Relaxed structures: P4mm PbTiO3(100) on I4mm Pb2ZrTiO6(110) [perovskite (100)]

2 cells of PbTiO3(100) on 1 of Pb2ZrTiO6(110), with [011] along [1-11]; the film is strained by +3.2% and +0.3% in the plane and −1.1% along its normal. The learned potential PET-MAD placed the film on the substrate, for up to three pairs of terminations. DFT then relaxed up to 6 Å on each side of the interface, with the rest of the substrate held and the rest of the film rigid, and the same atoms of each slab alone.

The strained slab of P4mm PbTiO3(100) alone (30 O, 10 Pb and 10 Ti atoms), relaxed in r2SCAN+rVV10:
50
Lattice="5.7721 0 0 -0.1768 5.7694 0 0 0 30.72" pbc="T T F"
O 4.739 0.97 6.734
O 1.85 0.975 6.771
O 1.762 3.806 6.767
O 4.627 3.912 6.817
Ti 0.664 2.295 6.886
Ti 3.444 5.246 6.892
Pb 3.614 2.311 8.512
Pb 0.628 5.111 8.531
O 0.359 2.393 8.675
O 3.148 5.333 8.676
O 1.879 0.998 10.618
O 4.759 0.975 10.626
Ti 0.685 2.303 10.637
O 1.769 3.859 10.599
O 4.657 3.89 10.58
Ti 3.478 5.215 10.635
Pb 3.689 2.196 12.523
O 0.326 2.453 12.524
Pb 0.715 5.08 12.523
O 3.123 5.338 12.524
O 4.735 0.992 14.45
Ti 0.668 2.301 14.447
O 1.761 3.877 14.45
Ti 3.466 5.186 14.447
O 1.835 0.979 14.451
O 4.633 3.864 14.451
Pb 3.689 2.196 16.375
O 0.326 2.453 16.376
Pb 0.715 5.08 16.375
O 3.123 5.338 16.376
O 1.835 0.979 18.303
O 4.735 0.992 18.301
Ti 0.668 2.301 18.299
O 1.761 3.877 18.301
O 4.633 3.864 18.303
Ti 3.466 5.186 18.299
Pb 3.698 2.214 20.178
O 0.316 2.449 20.205
Pb 0.724 5.099 20.178
O 3.114 5.334 20.205
O 1.83 0.941 22.172
O 4.723 1.015 22.155
Ti 0.65 2.287 22.188
O 4.627 3.826 22.172
O 1.748 3.9 22.155
Ti 3.448 5.172 22.188
Pb 3.831 2.164 23.961
O 0.319 2.474 24.008
Pb 0.857 5.049 23.961
O 3.117 5.359 24.008

The interface (60 O, 20 Pb, 15 Ti and 5 Zr atoms), relaxed in r2SCAN+rVV10:
100
Lattice="5.7721 0 0 -0.1768 5.7694 0 0 0 50.4" pbc="T T F"
O 0.216 2.483 6.583
O 0.097 5.491 6.648
O 3.113 5.479 6.591
O 3.178 2.519 6.67
Zr 1.514 4.131 6.667
Ti 4.5 1.241 6.767
Pb 4.305 4.229 8.435
Pb 1.519 1.359 8.46
O 4.66 1.079 8.562
O 1.671 3.965 8.614
Zr 4.483 1.246 10.643
O 0.354 2.541 10.632
O 3.076 2.59 10.595
Ti 1.515 4.126 10.635
O 3.079 5.32 10.628
O 0.221 5.396 10.618
Pb 1.448 1.395 12.618
O 1.716 3.934 12.559
Pb 4.246 4.279 12.618
O 4.691 1.049 12.677
Ti 4.495 1.239 14.627
O 0.276 2.449 14.627
O 3.178 2.515 14.627
Zr 1.508 4.136 14.627
O 3.156 5.418 14.627
O 0.105 5.496 14.627
O 4.691 1.049 16.578
Pb 1.448 1.395 16.637
Pb 4.246 4.279 16.637
O 1.716 3.934 16.696
Zr 4.482 1.251 18.646
O 0.358 2.534 18.646
O 3.08 2.611 18.646
Ti 1.52 4.124 18.646
O 3.074 5.334 18.646
O 0.204 5.4 18.646
Pb 1.454 1.409 20.647
O 1.702 3.929 20.588
O 4.702 1.036 20.715
Pb 4.264 4.303 20.663
O 3.191 2.521 22.616
O 3.144 5.437 22.648
Ti 4.49 1.263 22.661
O 0.284 2.433 22.651
Zr 1.523 4.137 22.65
O 0.085 5.461 22.694
O 4.659 1.058 24.645
Pb 1.438 1.402 24.676
O 1.726 3.874 24.704
Pb 4.327 4.368 24.657
O 0.201 5.38 26.549
Ti 4.479 1.336 26.574
O 0.281 2.486 26.58
O 3.168 2.514 26.612
Ti 1.54 4.204 26.592
O 3.083 5.39 26.578
O 4.683 1.014 28.501
Pb 1.487 1.45 28.507
O 1.694 3.905 28.507
Pb 4.306 4.344 28.508
Ti 4.5 1.334 30.419
O 0.277 2.498 30.419
O 3.17 2.504 30.417
Ti 1.529 4.219 30.424
O 0.195 5.387 30.423
O 3.076 5.383 30.417
O 4.671 1.007 32.34
Pb 1.514 1.477 32.339
O 1.697 3.892 32.34
Pb 4.311 4.362 32.339
Ti 4.509 1.345 34.263
O 0.279 2.486 34.265
O 3.152 2.471 34.267
Ti 1.535 4.23 34.263
O 0.177 5.356 34.267
O 3.076 5.37 34.265
O 4.671 1.007 36.192
Pb 1.514 1.477 36.191
O 1.697 3.892 36.192
Pb 4.311 4.362 36.191
Ti 4.509 1.345 38.114
O 0.279 2.486 38.117
O 3.152 2.471 38.119
Ti 1.535 4.23 38.114
O 0.177 5.356 38.119
O 3.076 5.37 38.117
O 4.668 0.998 40.021
Pb 1.532 1.486 39.994
O 1.694 3.882 40.021
Pb 4.329 4.371 39.994
Ti 4.496 1.327 42.004
O 0.302 2.473 41.971
O 3.114 2.465 41.988
Ti 1.522 4.211 42.004
O 0.14 5.349 41.988
O 3.1 5.358 41.971
O 4.693 1.001 43.824
Pb 1.478 1.618 43.777
O 1.718 3.886 43.824
Pb 4.275 4.502 43.777

The interface (60 O, 20 Pb, 15 Ti and 5 Zr atoms), relaxed in r2SCAN+rVV10:
100
Lattice="5.7721 0 0 -0.1768 5.7694 0 0 0 51.2" pbc="T T F"
Pb 1.295 1.424 6.926
O 4.802 1.561 6.898
O 1.714 3.699 7.027
Pb 4.099 3.858 6.997
Ti 1.473 4.09 8.849
O -0.028 5.157 8.788
O 2.815 5.531 8.816
Zr 4.496 1.129 8.892
O 3.434 2.858 8.947
O 0.628 2.261 8.992
O 1.745 3.916 10.86
O 4.719 1.111 10.981
Pb 1.432 1.33 11.006
Pb 4.185 4.093 10.953
Ti 4.495 1.239 12.938
O 0.276 2.449 12.938
O 3.178 2.515 12.938
Zr 1.508 4.136 12.938
O 3.156 5.418 12.938
O 0.105 5.496 12.938
O 4.691 1.049 14.889
Pb 1.448 1.395 14.948
Pb 4.246 4.279 14.948
O 1.716 3.934 15.006
Zr 4.482 1.251 16.957
O 0.358 2.534 16.957
O 3.08 2.611 16.957
Ti 1.52 4.124 16.957
O 3.074 5.334 16.957
O 0.204 5.4 16.957
O 1.716 3.934 18.907
O 4.691 1.049 19.025
Pb 1.448 1.395 18.966
Pb 4.246 4.279 18.966
Ti 4.495 1.249 20.967
O 0.286 2.434 20.974
O 3.187 2.517 20.962
Zr 1.508 4.14 20.974
O 3.147 5.424 20.967
O 0.086 5.47 20.979
O 4.664 1.04 22.915
Pb 1.478 1.433 23.001
O 1.723 3.914 23.043
Pb 4.269 4.317 22.96
O 0.213 5.407 24.941
Zr 4.496 1.258 24.976
O 0.339 2.555 24.974
O 3.044 2.567 25.027
Ti 1.516 4.152 24.988
O 3.078 5.317 24.981
O 4.691 0.986 27.031
Pb 1.535 1.489 26.981
O 1.675 3.942 26.972
Pb 4.24 4.294 27.002
Ti 4.513 1.322 28.917
O 0.278 2.505 28.906
O 3.167 2.492 28.876
Ti 1.503 4.223 28.901
O 0.185 5.396 28.939
O 3.072 5.369 28.907
O 4.659 1.016 30.834
Pb 1.513 1.467 30.833
O 1.7 3.895 30.829
Pb 4.291 4.341 30.832
Ti 4.502 1.347 32.746
O 0.272 2.487 32.749
Ti 1.528 4.231 32.746
O 3.069 5.372 32.749
O 3.145 2.473 32.751
O 0.171 5.357 32.751
O 4.665 1.009 34.675
Pb 1.507 1.479 34.674
O 1.69 3.894 34.675
Pb 4.305 4.363 34.674
Ti 4.502 1.347 36.598
O 0.272 2.487 36.601
O 3.145 2.473 36.602
Ti 1.528 4.231 36.598
O 0.171 5.357 36.602
O 3.069 5.372 36.601
O 4.665 1.009 38.527
Pb 1.507 1.479 38.526
O 1.69 3.894 38.527
Pb 4.305 4.363 38.526
Ti 4.517 1.363 40.414
O 0.256 2.499 40.43
O 3.164 2.504 40.444
Ti 1.542 4.247 40.414
O 0.189 5.389 40.444
O 3.054 5.383 40.43
O 4.629 1.036 42.37
O 1.654 3.921 42.37
Pb 1.588 1.414 42.529
Pb 4.386 4.299 42.529
Ti 4.528 1.342 44.158
Ti 1.554 4.226 44.158
O 0.223 2.499 44.307
O 3.168 2.488 44.258
O 0.194 5.373 44.258
O 3.021 5.384 44.307

The strained slab of P4mm PbTiO3(100) alone (30 O, 10 Pb and 10 Ti atoms), relaxed in r2SCAN+rVV10:
50
Lattice="5.7721 0 0 -0.1768 5.7694 0 0 0 30.72" pbc="T T F"
O 4.807 1.036 6.739
O 1.433 3.875 6.728
Pb 1.424 1.613 6.756
Pb 4.51 4.532 6.805
O 3.149 2.566 8.507
Ti 1.556 4.216 8.535
O 3.041 5.423 8.517
Ti 4.481 1.359 8.561
O 0.076 5.287 8.613
O 0.323 2.418 8.657
O 4.622 1.014 10.524
O 1.697 3.895 10.531
Pb 1.51 1.489 10.567
Pb 4.312 4.376 10.56
Ti 4.491 1.353 12.436
O 0.261 2.494 12.439
O 3.134 2.479 12.441
Ti 1.517 4.238 12.436
O 0.16 5.364 12.441
O 3.058 5.378 12.439
O 4.654 1.015 14.366
Pb 1.496 1.485 14.364
O 1.679 3.9 14.366
Pb 4.294 4.37 14.364
Ti 4.491 1.353 16.288
O 0.261 2.494 16.291
O 3.134 2.479 16.293
Ti 1.517 4.238 16.288
O 0.16 5.364 16.293
O 3.058 5.378 16.291
O 4.654 1.015 18.217
Pb 1.496 1.485 18.216
O 1.679 3.9 18.217
Pb 4.294 4.37 18.216
Ti 4.506 1.369 20.104
O 0.245 2.505 20.12
O 3.153 2.51 20.134
Ti 1.531 4.253 20.104
O 0.178 5.395 20.134
O 3.042 5.39 20.12
O 4.618 1.043 22.06
O 1.643 3.928 22.06
Pb 1.577 1.421 22.22
Pb 4.375 4.305 22.22
Ti 4.517 1.348 23.848
Ti 1.543 4.233 23.848
O 3.157 2.494 23.948
O 0.183 5.379 23.948
O 0.212 2.506 23.997
O 3.01 5.39 23.997
